Relaxed structures from a DFT study of these cases:
- trimethylindium adsorbed on bare Mo(110)
- the reaction InMe3 → InCH3* + CH3* + CH3* (in which further bonds part too; InMe3 = trimethylindium) on bare Mo(110)

They can include metastable forms and reference structures, such as a clean host or a free molecule. Learned potentials proposed many of the starting structures, and made any amorphous part.

A slab (C3H9InMo64), relaxed in r2SCAN+rVV10 with the first 32 atoms held:
77
Lattice="10.8912 0 0 -3.6304 10.2683 0 0 0 27.5" pbc="T T F"
Mo 0.908 1.284 6
Mo 3.63 1.284 6
Mo 6.353 1.284 6
Mo 9.076 1.284 6
Mo 0 3.851 6
Mo 2.723 3.851 6
Mo 5.446 3.851 6
Mo 8.168 3.851 6
Mo -0.908 6.418 6
Mo 1.815 6.418 6
Mo 4.538 6.418 6
Mo 7.261 6.418 6
Mo -1.815 8.985 6
Mo 0.908 8.985 6
Mo 3.63 8.985 6
Mo 6.353 8.985 6
Mo 0 0 8.223
Mo 2.723 0 8.223
Mo 5.446 0 8.223
Mo 8.168 0 8.223
Mo -0.908 2.567 8.223
Mo 1.815 2.567 8.223
Mo 4.538 2.567 8.223
Mo 7.261 2.567 8.223
Mo -1.815 5.134 8.223
Mo 0.908 5.134 8.223
Mo 3.63 5.134 8.223
Mo 6.353 5.134 8.223
Mo -2.723 7.701 8.223
Mo 0 7.701 8.223
Mo 2.723 7.701 8.223
Mo 5.446 7.701 8.223
Mo 6.333 1.291 10.441
Mo 9.082 1.287 10.443
Mo 0.009 3.86 10.429
Mo 5.459 3.856 10.449
Mo 8.168 3.864 10.443
Mo -0.906 6.419 10.447
Mo 1.815 6.415 10.449
Mo 3.631 8.968 10.436
Mo 0.918 1.287 10.456
Mo 3.626 1.284 10.458
Mo 2.734 3.841 10.468
Mo 4.527 6.411 10.452
Mo 7.252 6.425 10.47
Mo -1.828 8.98 10.46
Mo 0.899 8.979 10.455
Mo 6.359 8.981 10.461
Mo 2.765 0.014 12.614
Mo 8.114 0.001 12.561
Mo 4.529 2.543 12.638
Mo -0.868 2.56 12.579
Mo 1.784 2.57 12.629
Mo 7.222 2.569 12.623
Mo 0.906 5.127 12.565
Mo 6.349 5.115 12.584
Mo 9.059 5.127 12.584
Mo 3.621 5.157 12.586
Mo -2.686 7.682 12.615
Mo -0.002 7.725 12.591
Mo 2.753 7.711 12.586
Mo 5.463 7.738 12.649
Mo 1.871 10.241 12.581
Mo 7.196 10.266 12.672
C 3.013 1.701 14.345
C 7.025 8.479 14.367
H 2.977 0.647 14.726
H 3.98 2.101 14.744
H 6.056 8.102 14.778
H 7.106 9.521 14.767
In 8.772 1.592 14.885
H 2.231 2.236 14.922
H 7.809 7.903 14.901
C 8.895 1.169 16.998
H 9.785 0.573 17.203
H 8.01 0.614 17.308
H 8.952 2.103 17.556

A slab (C3H9InMo64), relaxed in r2SCAN+rVV10 with the first 32 atoms held:
77
Lattice="10.8912 0 0 -3.6304 10.2683 0 0 0 27.5" pbc="T T F"
Mo 0.908 1.284 6
Mo 3.63 1.284 6
Mo 6.353 1.284 6
Mo 9.076 1.284 6
Mo 0 3.851 6
Mo 2.723 3.851 6
Mo 5.446 3.851 6
Mo 8.168 3.851 6
Mo -0.908 6.418 6
Mo 1.815 6.418 6
Mo 4.538 6.418 6
Mo 7.261 6.418 6
Mo -1.815 8.985 6
Mo 0.908 8.985 6
Mo 3.63 8.985 6
Mo 6.353 8.985 6
Mo 0 0 8.223
Mo 2.723 0 8.223
Mo 5.446 0 8.223
Mo 8.168 0 8.223
Mo -0.908 2.567 8.223
Mo 1.815 2.567 8.223
Mo 4.538 2.567 8.223
Mo 7.261 2.567 8.223
Mo -1.815 5.134 8.223
Mo 0.908 5.134 8.223
Mo 3.63 5.134 8.223
Mo 6.353 5.134 8.223
Mo -2.723 7.701 8.223
Mo 0 7.701 8.223
Mo 2.723 7.701 8.223
Mo 5.446 7.701 8.223
Mo 3.639 1.293 10.431
Mo 9.084 1.301 10.419
Mo 0 3.841 10.429
Mo 5.45 3.849 10.448
Mo 7.243 6.414 10.433
Mo 3.636 8.983 10.425
Mo 0.918 1.282 10.461
Mo 6.349 1.288 10.454
Mo 2.718 3.844 10.461
Mo 8.164 3.854 10.457
Mo -0.912 6.42 10.475
Mo 1.805 6.42 10.453
Mo 4.536 6.419 10.46
Mo -1.807 8.98 10.451
Mo 0.906 8.98 10.475
Mo 6.364 8.981 10.455
Mo 5.445 0.01 12.614
Mo 8.175 0.033 12.566
Mo 10.819 0.038 12.576
Mo 4.527 2.55 12.588
Mo 1.812 2.566 12.585
Mo 7.247 2.559 12.6
Mo 9.98 2.568 12.571
Mo 3.712 5.077 12.572
Mo 6.357 5.149 12.599
Mo 9.069 5.133 12.574
Mo 0.909 5.154 12.606
Mo -2.704 7.716 12.626
Mo 2.676 7.652 12.648
Mo 5.46 7.695 12.622
Mo -0.9 10.227 12.627
Mo -0.011 7.691 12.709
C 1.27 6.688 14.37
C -1.374 8.666 14.384
H 1.292 5.577 14.609
H 2.355 6.988 14.588
H -2.424 8.327 14.643
H -1.409 9.768 14.643
In 3.913 9.125 14.895
H 0.753 7.094 15.241
H -0.777 8.248 15.196
C 3.466 8.731 16.97
H 2.388 8.787 17.122
H 3.818 7.735 17.237
H 3.953 9.47 17.604

A slab (C3H9InMo64), relaxed in r2SCAN+rVV10 with the first 32 atoms held:
77
Lattice="10.8912 0 0 -3.6304 10.2683 0 0 0 27.5" pbc="T T F"
Mo 0.908 1.284 6
Mo 3.63 1.284 6
Mo 6.353 1.284 6
Mo 9.076 1.284 6
Mo 0 3.851 6
Mo 2.723 3.851 6
Mo 5.446 3.851 6
Mo 8.168 3.851 6
Mo -0.908 6.418 6
Mo 1.815 6.418 6
Mo 4.538 6.418 6
Mo 7.261 6.418 6
Mo -1.815 8.985 6
Mo 0.908 8.985 6
Mo 3.63 8.985 6
Mo 6.353 8.985 6
Mo 0 0 8.223
Mo 2.723 0 8.223
Mo 5.446 0 8.223
Mo 8.168 0 8.223
Mo -0.908 2.567 8.223
Mo 1.815 2.567 8.223
Mo 4.538 2.567 8.223
Mo 7.261 2.567 8.223
Mo -1.815 5.134 8.223
Mo 0.908 5.134 8.223
Mo 3.63 5.134 8.223
Mo 6.353 5.134 8.223
Mo -2.723 7.701 8.223
Mo 0 7.701 8.223
Mo 2.723 7.701 8.223
Mo 5.446 7.701 8.223
Mo 0.908 1.266 10.436
Mo -0.02 3.858 10.441
Mo 2.729 3.854 10.442
Mo -0.894 6.423 10.449
Mo 1.815 6.431 10.443
Mo 4.547 6.426 10.429
Mo 3.632 8.986 10.447
Mo 6.353 8.982 10.449
Mo 3.636 1.279 10.461
Mo 6.341 1.278 10.46
Mo 9.068 1.277 10.455
Mo 5.455 3.854 10.455
Mo 8.164 3.851 10.458
Mo 7.272 6.408 10.468
Mo -1.826 8.978 10.451
Mo 0.899 8.992 10.47
Mo 0.031 0.01 12.586
Mo 2.739 0.036 12.649
Mo 8.167 0.022 12.59
Mo -0.852 2.538 12.581
Mo 1.762 2.568 12.56
Mo 7.304 2.582 12.613
Mo 0.868 5.135 12.625
Mo 3.67 5.129 12.577
Mo 6.321 5.136 12.629
Mo 9.067 5.11 12.638
Mo -0.003 7.681 12.584
Mo 2.706 7.693 12.585
Mo 5.445 7.694 12.565
Mo 8.159 7.722 12.586
Mo 1.852 10.25 12.616
Mo 4.473 2.564 12.673
C 7.551 4.266 14.345
C 4.3 0.777 14.367
H 7.516 3.213 14.726
H 8.517 4.667 14.744
H 3.332 0.398 14.777
H 4.38 1.819 14.771
H 5.086 0.201 14.9
In 2.411 4.158 14.884
H 6.768 4.801 14.92
C 2.581 3.736 16.994
H 2.635 2.657 17.142
H 3.483 4.202 17.389
H 1.711 4.127 17.519

A slab (C3H9InMo64), relaxed in r2SCAN+rVV10 with the first 32 atoms held:
77
Lattice="10.8912 0 0 -3.6304 10.2683 0 0 0 27.5" pbc="T T F"
Mo 0.908 1.284 6
Mo 3.63 1.284 6
Mo 6.353 1.284 6
Mo 9.076 1.284 6
Mo 0 3.851 6
Mo 2.723 3.851 6
Mo 5.446 3.851 6
Mo 8.168 3.851 6
Mo -0.908 6.418 6
Mo 1.815 6.418 6
Mo 4.538 6.418 6
Mo 7.261 6.418 6
Mo -1.815 8.985 6
Mo 0.908 8.985 6
Mo 3.63 8.985 6
Mo 6.353 8.985 6
Mo 0 0 8.223
Mo 2.723 0 8.223
Mo 5.446 0 8.223
Mo 8.168 0 8.223
Mo -0.908 2.567 8.223
Mo 1.815 2.567 8.223
Mo 4.538 2.567 8.223
Mo 7.261 2.567 8.223
Mo -1.815 5.134 8.223
Mo 0.908 5.134 8.223
Mo 3.63 5.134 8.223
Mo 6.353 5.134 8.223
Mo -2.723 7.701 8.223
Mo 0 7.701 8.223
Mo 2.723 7.701 8.223
Mo 5.446 7.701 8.223
Mo 0.908 1.285 10.447
Mo 3.634 1.279 10.449
Mo 2.714 3.833 10.421
Mo 5.451 3.845 10.45
Mo 8.149 3.85 10.45
Mo -1.808 8.988 10.45
Mo 6.361 8.999 10.423
Mo 6.351 1.285 10.463
Mo 9.073 1.288 10.459
Mo -0.011 3.858 10.465
Mo -0.906 6.418 10.46
Mo 1.806 6.42 10.464
Mo 4.513 6.435 10.452
Mo 7.268 6.41 10.454
Mo 0.937 8.976 10.466
Mo 3.631 8.988 10.451
Mo 3.586 5.082 12.532
Mo 5.473 7.753 12.541
Mo 5.444 0.009 12.568
Mo 8.174 0.025 12.583
Mo -0.895 2.561 12.584
Mo 1.813 2.565 12.571
Mo 4.54 2.572 12.597
Mo 7.263 2.593 12.595
Mo 0.928 5.102 12.625
Mo 6.381 5.148 12.637
Mo 9.063 5.165 12.635
Mo -0.048 7.669 12.6
Mo 8.108 7.742 12.587
Mo -0.908 10.246 12.588
Mo -3.629 10.267 12.58
Mo 2.772 7.703 12.848
C -0.315 5.985 14.338
H 1.853 8.459 14.604
H -0.279 7.036 14.721
H -1.272 5.583 14.754
H 0.477 5.445 14.896
In 4.627 6.26 14.881
C 2.667 7.833 15.091
H 2.132 7.133 15.738
H 3.237 8.538 15.696
C 4.888 6.243 17.021
H 5.809 5.722 17.275
H 4.937 7.27 17.381
H 4.045 5.736 17.488

A slab (C3H9InMo64), relaxed in r2SCAN+rVV10 with the first 32 atoms held:
77
Lattice="10.8912 0 0 -3.6304 10.2683 0 0 0 27.5" pbc="T T F"
Mo 0.908 1.284 6
Mo 3.63 1.284 6
Mo 6.353 1.284 6
Mo 9.076 1.284 6
Mo 0 3.851 6
Mo 2.723 3.851 6
Mo 5.446 3.851 6
Mo 8.168 3.851 6
Mo -0.908 6.418 6
Mo 1.815 6.418 6
Mo 4.538 6.418 6
Mo 7.261 6.418 6
Mo -1.815 8.985 6
Mo 0.908 8.985 6
Mo 3.63 8.985 6
Mo 6.353 8.985 6
Mo 0 0 8.223
Mo 2.723 0 8.223
Mo 5.446 0 8.223
Mo 8.168 0 8.223
Mo -0.908 2.567 8.223
Mo 1.815 2.567 8.223
Mo 4.538 2.567 8.223
Mo 7.261 2.567 8.223
Mo -1.815 5.134 8.223
Mo 0.908 5.134 8.223
Mo 3.63 5.134 8.223
Mo 6.353 5.134 8.223
Mo -2.723 7.701 8.223
Mo 0 7.701 8.223
Mo 2.723 7.701 8.223
Mo 5.446 7.701 8.223
Mo 6.354 1.285 10.447
Mo 9.076 1.281 10.449
Mo 0 3.833 10.436
Mo -0.928 6.425 10.441
Mo 1.821 6.42 10.442
Mo -1.801 8.99 10.449
Mo 0.908 8.997 10.443
Mo 3.64 8.994 10.429
Mo 0.897 1.276 10.451
Mo 3.622 1.291 10.469
Mo 2.727 3.846 10.462
Mo 5.433 3.846 10.46
Mo 8.161 3.845 10.456
Mo 4.548 6.421 10.455
Mo 7.256 6.418 10.458
Mo 6.364 8.976 10.468
Mo -0.008 0.022 12.586
Mo 4.576 2.549 12.616
Mo -0.877 2.577 12.586
Mo 1.833 2.603 12.65
Mo 7.259 2.59 12.591
Mo -1.759 5.106 12.582
Mo 0.854 5.134 12.561
Mo 6.396 5.147 12.614
Mo -0.039 7.702 12.624
Mo 2.762 7.694 12.579
Mo 5.414 7.703 12.629
Mo 8.159 7.676 12.638
Mo -0.91 10.248 12.584
Mo 1.798 10.261 12.583
Mo 4.536 10.26 12.565
Mo 3.566 5.132 12.672
C 6.643 6.833 14.345
C 3.397 3.346 14.37
H 6.609 5.78 14.726
H 7.61 7.234 14.744
H 2.429 2.97 14.781
H 3.48 4.388 14.769
H 4.184 2.771 14.903
In 1.508 6.723 14.885
H 5.861 7.368 14.921
C 1.638 6.305 16.999
H 2.523 5.701 17.202
H 0.749 5.761 17.315
H 1.708 7.241 17.553

A slab (C3H9InMo64), relaxed in r2SCAN+rVV10 with the first 32 atoms held:
77
Lattice="10.8912 0 0 -3.6304 10.2683 0 0 0 27.5" pbc="T T F"
Mo 0.908 1.284 6
Mo 3.63 1.284 6
Mo 6.353 1.284 6
Mo 9.076 1.284 6
Mo 0 3.851 6
Mo 2.723 3.851 6
Mo 5.446 3.851 6
Mo 8.168 3.851 6
Mo -0.908 6.418 6
Mo 1.815 6.418 6
Mo 4.538 6.418 6
Mo 7.261 6.418 6
Mo -1.815 8.985 6
Mo 0.908 8.985 6
Mo 3.63 8.985 6
Mo 6.353 8.985 6
Mo 0 0 8.223
Mo 2.723 0 8.223
Mo 5.446 0 8.223
Mo 8.168 0 8.223
Mo -0.908 2.567 8.223
Mo 1.815 2.567 8.223
Mo 4.538 2.567 8.223
Mo 7.261 2.567 8.223
Mo -1.815 5.134 8.223
Mo 0.908 5.134 8.223
Mo 3.63 5.134 8.223
Mo 6.353 5.134 8.223
Mo -2.723 7.701 8.223
Mo 0 7.701 8.223
Mo 2.723 7.701 8.223
Mo 5.446 7.701 8.223
Mo 6.367 1.291 10.436
Mo 2.728 3.856 10.437
Mo -0.91 6.402 10.436
Mo 6.35 8.978 10.437
Mo 0.906 1.284 10.459
Mo 3.635 1.277 10.467
Mo 9.072 1.282 10.452
Mo 5.448 3.849 10.455
Mo -0.001 3.856 10.451
Mo 8.168 3.851 10.456
Mo 1.811 6.42 10.458
Mo 4.542 6.415 10.45
Mo 7.264 6.415 10.455
Mo -1.808 8.983 10.467
Mo 0.902 8.989 10.459
Mo 3.626 8.987 10.458
Mo 8.14 0 12.58
Mo 1.836 2.571 12.615
Mo 4.533 2.568 12.581
Mo 7.262 2.553 12.59
Mo 9.97 2.576 12.588
Mo -1.801 5.137 12.59
Mo 3.63 5.124 12.582
Mo 6.36 5.129 12.585
Mo 0.898 5.16 12.579
Mo 0.019 7.723 12.625
Mo 2.795 7.65 12.577
Mo 5.455 7.704 12.581
Mo 8.166 7.704 12.579
Mo 1.801 10.243 12.625
Mo 7.263 10.248 12.618
Mo 2.704 0.014 12.652
C 0.357 9.377 14.345
H 0.318 8.322 14.724
H 1.337 9.766 14.725
H -0.402 9.913 14.947
In 0.744 1.398 14.992
H 2.337 3.594 15.713
H 6.536 9.358 15.661
C 7.1 10.094 16.229
C 1.82 2.816 16.271
H -2.983 9.599 16.771
H 10.07 0.33 16.936
H 2.538 2.251 16.868
H 1.075 3.27 16.927

A slab (C3H9InMo64), relaxed in r2SCAN+rVV10 with the first 32 atoms held:
77
Lattice="10.8912 0 0 -3.6304 10.2683 0 0 0 27.5" pbc="T T F"
Mo 0.908 1.284 6
Mo 3.63 1.284 6
Mo 6.353 1.284 6
Mo 9.076 1.284 6
Mo 0 3.851 6
Mo 2.723 3.851 6
Mo 5.446 3.851 6
Mo 8.168 3.851 6
Mo -0.908 6.418 6
Mo 1.815 6.418 6
Mo 4.538 6.418 6
Mo 7.261 6.418 6
Mo -1.815 8.985 6
Mo 0.908 8.985 6
Mo 3.63 8.985 6
Mo 6.353 8.985 6
Mo 0 0 8.223
Mo 2.723 0 8.223
Mo 5.446 0 8.223
Mo 8.168 0 8.223
Mo -0.908 2.567 8.223
Mo 1.815 2.567 8.223
Mo 4.538 2.567 8.223
Mo 7.261 2.567 8.223
Mo -1.815 5.134 8.223
Mo 0.908 5.134 8.223
Mo 3.63 5.134 8.223
Mo 6.353 5.134 8.223
Mo -2.723 7.701 8.223
Mo 0 7.701 8.223
Mo 2.723 7.701 8.223
Mo 5.446 7.701 8.223
Mo 6.353 1.283 10.445
Mo 8.167 3.852 10.444
Mo -0.907 6.417 10.445
Mo 0.91 8.984 10.444
Mo 0.907 1.283 10.457
Mo 3.622 1.29 10.458
Mo 9.085 1.277 10.458
Mo 0.009 3.844 10.458
Mo 2.721 3.848 10.457
Mo 5.448 3.85 10.455
Mo 1.814 6.42 10.454
Mo 4.538 6.417 10.461
Mo 7.262 6.415 10.455
Mo -1.823 8.99 10.458
Mo 3.628 8.985 10.454
Mo 6.355 8.987 10.457
Mo 5.445 -0.001 12.591
Mo 4.56 2.569 12.574
Mo 7.262 2.567 12.591
Mo 9.965 2.58 12.554
Mo -1.815 5.133 12.591
Mo 3.64 5.148 12.582
Mo 6.359 5.129 12.591
Mo 0.903 5.156 12.575
Mo 0 7.702 12.591
Mo 2.717 7.705 12.591
Mo 5.436 7.687 12.583
Mo 8.173 7.679 12.574
Mo -0.888 10.255 12.552
Mo 4.517 10.265 12.574
Mo 1.829 2.588 12.661
Mo 7.246 10.248 12.662
H 10.166 0.546 14.83
H 2.578 2.037 14.807
H 1.063 3.075 14.832
H -2.875 9.726 14.809
C 1.91 2.673 15.426
C 7.195 10.148 15.426
H 2.487 3.502 15.831
H 6.602 9.331 15.833
In 0.968 1.245 16.772
C 1.047 1.166 18.92
H 1.721 0.361 19.217
H 0.059 0.95 19.323
H 1.415 2.104 19.332

A slab (C3H9InMo64), relaxed in r2SCAN+rVV10 with the first 32 atoms held:
77
Lattice="10.8912 0 0 -3.6304 10.2683 0 0 0 27.5" pbc="T T F"
Mo 0.908 1.284 6
Mo 3.63 1.284 6
Mo 6.353 1.284 6
Mo 9.076 1.284 6
Mo 0 3.851 6
Mo 2.723 3.851 6
Mo 5.446 3.851 6
Mo 8.168 3.851 6
Mo -0.908 6.418 6
Mo 1.815 6.418 6
Mo 4.538 6.418 6
Mo 7.261 6.418 6
Mo -1.815 8.985 6
Mo 0.908 8.985 6
Mo 3.63 8.985 6
Mo 6.353 8.985 6
Mo 0 0 8.223
Mo 2.723 0 8.223
Mo 5.446 0 8.223
Mo 8.168 0 8.223
Mo -0.908 2.567 8.223
Mo 1.815 2.567 8.223
Mo 4.538 2.567 8.223
Mo 7.261 2.567 8.223
Mo -1.815 5.134 8.223
Mo 0.908 5.134 8.223
Mo 3.63 5.134 8.223
Mo 6.353 5.134 8.223
Mo -2.723 7.701 8.223
Mo 0 7.701 8.223
Mo 2.723 7.701 8.223
Mo 5.446 7.701 8.223
Mo 6.354 1.285 10.447
Mo 9.076 1.281 10.449
Mo 0 3.834 10.436
Mo -0.928 6.425 10.441
Mo 1.822 6.421 10.442
Mo -1.801 8.99 10.449
Mo 0.907 8.998 10.443
Mo 3.64 8.994 10.429
Mo 0.896 1.276 10.452
Mo 3.622 1.291 10.47
Mo 2.728 3.847 10.461
Mo 5.433 3.845 10.46
Mo 8.16 3.845 10.455
Mo 4.548 6.421 10.456
Mo 7.256 6.418 10.458
Mo 6.364 8.976 10.468
Mo 10.882 0.021 12.586
Mo 4.575 2.549 12.616
Mo -0.878 2.576 12.587
Mo 1.831 2.603 12.649
Mo 7.259 2.59 12.591
Mo -1.759 5.106 12.581
Mo 0.854 5.135 12.56
Mo 6.396 5.148 12.614
Mo -0.04 7.703 12.624
Mo 2.762 7.696 12.578
Mo 5.414 7.703 12.629
Mo 8.16 7.677 12.638
Mo -0.911 10.249 12.584
Mo 1.799 10.26 12.584
Mo 4.537 10.261 12.565
Mo 3.566 5.131 12.673
C 6.643 6.834 14.345
C 3.394 3.344 14.368
H 6.608 5.781 14.726
H 7.61 7.236 14.744
H 2.426 2.965 14.778
H 3.473 4.386 14.771
H 4.179 2.769 14.902
In 1.512 6.727 14.884
H 5.86 7.369 14.921
C 1.653 6.285 16.993
H 1.168 5.329 17.192
H 2.7 6.232 17.29
H 1.155 7.067 17.565

A slab (C3H9InMo64), relaxed in r2SCAN+rVV10 with the first 32 atoms held:
77
Lattice="10.8912 0 0 -3.6304 10.2683 0 0 0 27.5" pbc="T T F"
Mo 0.908 1.284 6
Mo 3.63 1.284 6
Mo 6.353 1.284 6
Mo 9.076 1.284 6
Mo 0 3.851 6
Mo 2.723 3.851 6
Mo 5.446 3.851 6
Mo 8.168 3.851 6
Mo -0.908 6.418 6
Mo 1.815 6.418 6
Mo 4.538 6.418 6
Mo 7.261 6.418 6
Mo -1.815 8.985 6
Mo 0.908 8.985 6
Mo 3.63 8.985 6
Mo 6.353 8.985 6
Mo 0 0 8.223
Mo 2.723 0 8.223
Mo 5.446 0 8.223
Mo 8.168 0 8.223
Mo -0.908 2.567 8.223
Mo 1.815 2.567 8.223
Mo 4.538 2.567 8.223
Mo 7.261 2.567 8.223
Mo -1.815 5.134 8.223
Mo 0.908 5.134 8.223
Mo 3.63 5.134 8.223
Mo 6.353 5.134 8.223
Mo -2.723 7.701 8.223
Mo 0 7.701 8.223
Mo 2.723 7.701 8.223
Mo 5.446 7.701 8.223
Mo 0.893 1.287 10.446
Mo 5.429 3.847 10.441
Mo 0.005 3.855 10.45
Mo -0.903 6.42 10.443
Mo 4.53 6.435 10.44
Mo 7.256 6.412 10.444
Mo -1.801 8.995 10.428
Mo 3.638 8.965 10.45
Mo 3.628 1.294 10.459
Mo 6.365 1.274 10.459
Mo 9.076 1.283 10.457
Mo 8.177 3.833 10.454
Mo 2.72 3.852 10.459
Mo 1.819 6.42 10.463
Mo 0.916 8.986 10.455
Mo 6.347 8.988 10.456
Mo 5.427 0.006 12.578
Mo 8.207 0.015 12.622
Mo -0.897 2.542 12.627
Mo 4.568 2.538 12.611
Mo 1.802 2.595 12.628
Mo 7.235 2.594 12.624
Mo 3.6 5.118 12.631
Mo 6.341 5.097 12.557
Mo 0.834 5.165 12.574
Mo 9.066 5.154 12.633
Mo -2.712 7.731 12.581
Mo 0.005 7.689 12.607
Mo 2.737 7.684 12.592
Mo 5.448 7.722 12.635
Mo -3.569 10.229 12.586
Mo -0.899 10.251 12.571
C 8.481 1.721 14.336
C 3.33 3.4 14.335
H 8.424 0.679 14.739
H 9.445 2.12 14.741
H 2.363 2.997 14.731
H 3.383 4.437 14.749
H 7.695 2.28 14.887
H 4.113 2.839 14.886
In 7.302 6.435 14.872
C 7.187 6.271 17.021
H 6.879 5.26 17.289
H 6.458 6.984 17.403
H 8.163 6.479 17.457

A slab (C3H9InMo64), relaxed in r2SCAN+rVV10 with the first 32 atoms held:
77
Lattice="10.8912 0 0 -3.6304 10.2683 0 0 0 27.5" pbc="T T F"
Mo 0.908 1.284 6
Mo 3.63 1.284 6
Mo 6.353 1.284 6
Mo 9.076 1.284 6
Mo 0 3.851 6
Mo 2.723 3.851 6
Mo 5.446 3.851 6
Mo 8.168 3.851 6
Mo -0.908 6.418 6
Mo 1.815 6.418 6
Mo 4.538 6.418 6
Mo 7.261 6.418 6
Mo -1.815 8.985 6
Mo 0.908 8.985 6
Mo 3.63 8.985 6
Mo 6.353 8.985 6
Mo 0 0 8.223
Mo 2.723 0 8.223
Mo 5.446 0 8.223
Mo 8.168 0 8.223
Mo -0.908 2.567 8.223
Mo 1.815 2.567 8.223
Mo 4.538 2.567 8.223
Mo 7.261 2.567 8.223
Mo -1.815 5.134 8.223
Mo 0.908 5.134 8.223
Mo 3.63 5.134 8.223
Mo 6.353 5.134 8.223
Mo -2.723 7.701 8.223
Mo 0 7.701 8.223
Mo 2.723 7.701 8.223
Mo 5.446 7.701 8.223
Mo 0.893 1.288 10.447
Mo 5.428 3.847 10.439
Mo 0.004 3.856 10.45
Mo -0.904 6.419 10.443
Mo 4.53 6.434 10.44
Mo 7.257 6.414 10.445
Mo -1.801 8.995 10.431
Mo 3.638 8.966 10.449
Mo 3.628 1.293 10.458
Mo 6.365 1.274 10.459
Mo 9.075 1.283 10.457
Mo 8.177 3.833 10.453
Mo 2.719 3.852 10.458
Mo 1.819 6.421 10.463
Mo 0.915 8.986 10.454
Mo 6.346 8.99 10.456
Mo 5.426 0.007 12.578
Mo 8.208 0.015 12.623
Mo -0.898 2.544 12.627
Mo 4.567 2.538 12.61
Mo 1.801 2.596 12.628
Mo 7.234 2.594 12.623
Mo 3.6 5.119 12.629
Mo 6.343 5.095 12.558
Mo 0.834 5.167 12.573
Mo 9.062 5.156 12.633
Mo -2.709 7.731 12.58
Mo 0.006 7.689 12.608
Mo 2.735 7.687 12.592
Mo 5.446 7.723 12.635
Mo -3.57 10.23 12.585
Mo -0.898 10.252 12.571
C 8.479 1.721 14.336
C 3.327 3.401 14.333
H 8.422 0.679 14.74
H 9.444 2.119 14.74
H 2.361 2.997 14.731
H 3.383 4.437 14.748
H 7.695 2.281 14.888
H 4.112 2.837 14.879
In 7.261 6.431 14.87
C 7.228 6.351 17.027
H 7.647 5.404 17.367
H 6.202 6.443 17.38
H 7.824 7.173 17.424
